Relaxed point defects in Hf4Sc18Zn41 (P3)

Each is one defect in a periodic cell, named by the atoms that it adds and removes. Nearby atoms may have rearranged, and its site needn't be the most stable one. Unless it was free, the lattice is the bulk crystal's, which may come from another functional.

One Hf vacancy (Hf3Sc18Zn41), relaxed in r2SCAN:
62
Lattice="5.711 -9.8918 0 0 19.7836 0 0 19.7836 9.5632" pbc="T T T"
Zn 4.896 -5.67 0.404
Zn 1.62 -1.87 0.417
Zn 4.064 -1.405 0.404
Zn 4.892 0.948 0.414
Zn 0.81 2.338 0.417
Zn 3.264 2.822 0.398
Zn 4.086 5.181 0.414
Zn 0 6.595 0.418
Zn 2.463 7.075 0.404
Zn 3.282 9.424 0.417
Zn 1.635 11.307 0.398
Zn 2.444 13.654 0.414
Zn 0.812 15.546 0.398
Sc 2.401 0.474 2.002
Sc 1.648 4.701 2.009
Sc 4.921 7.576 2.002
Sc 0.815 8.969 2.009
Sc 4.1 11.734 2.002
Hf 0 13.189 2.002
Sc 3.247 16.005 2.009
Zn 4.89 0.954 3.51
Zn 4.092 5.18 3.51
Zn 3.271 9.421 3.543
Zn 2.44 13.65 3.51
Zn 1.628 17.906 3.543
Zn 0.812 22.132 3.543
Zn 2.451 7.063 3.621
Zn 4.892 14.129 3.621
Zn 4.08 18.374 3.621
Zn 0 26.378 3.566
Zn 3.275 2.834 3.652
Zn 1.619 11.311 3.652
Zn 0.817 15.531 3.652
Zn 0 19.784 3.806
Sc 4.893 7.49 5.191
Sc 4.041 11.801 5.191
Hf 0 13.189 5.192
Sc 3.249 16.001 5.192
Sc 2.489 20.276 5.191
Sc 1.652 24.489 5.192
Sc 0.81 28.753 5.192
Zn 0 19.784 6.577
Zn 1.619 11.312 6.746
Zn 0.816 15.529 6.746
Zn 3.276 22.618 6.746
Zn 3.268 9.421 6.828
Zn 4.89 14.129 6.764
Zn 1.629 17.904 6.828
Zn 4.08 18.376 6.764
Zn 0.813 22.135 6.828
Zn 0 26.378 6.807
Zn 2.452 26.846 6.764
Zn 2.443 13.649 6.872
Zn 4.888 20.736 6.872
Zn 4.092 24.966 6.872
Sc 4.106 11.728 8.381
Sc 3.249 16.006 8.373
Sc 2.393 20.255 8.381
Sc 1.646 24.486 8.373
Sc 4.923 27.367 8.381
Sc 0.815 28.75 8.373
Hf 0 32.973 8.385
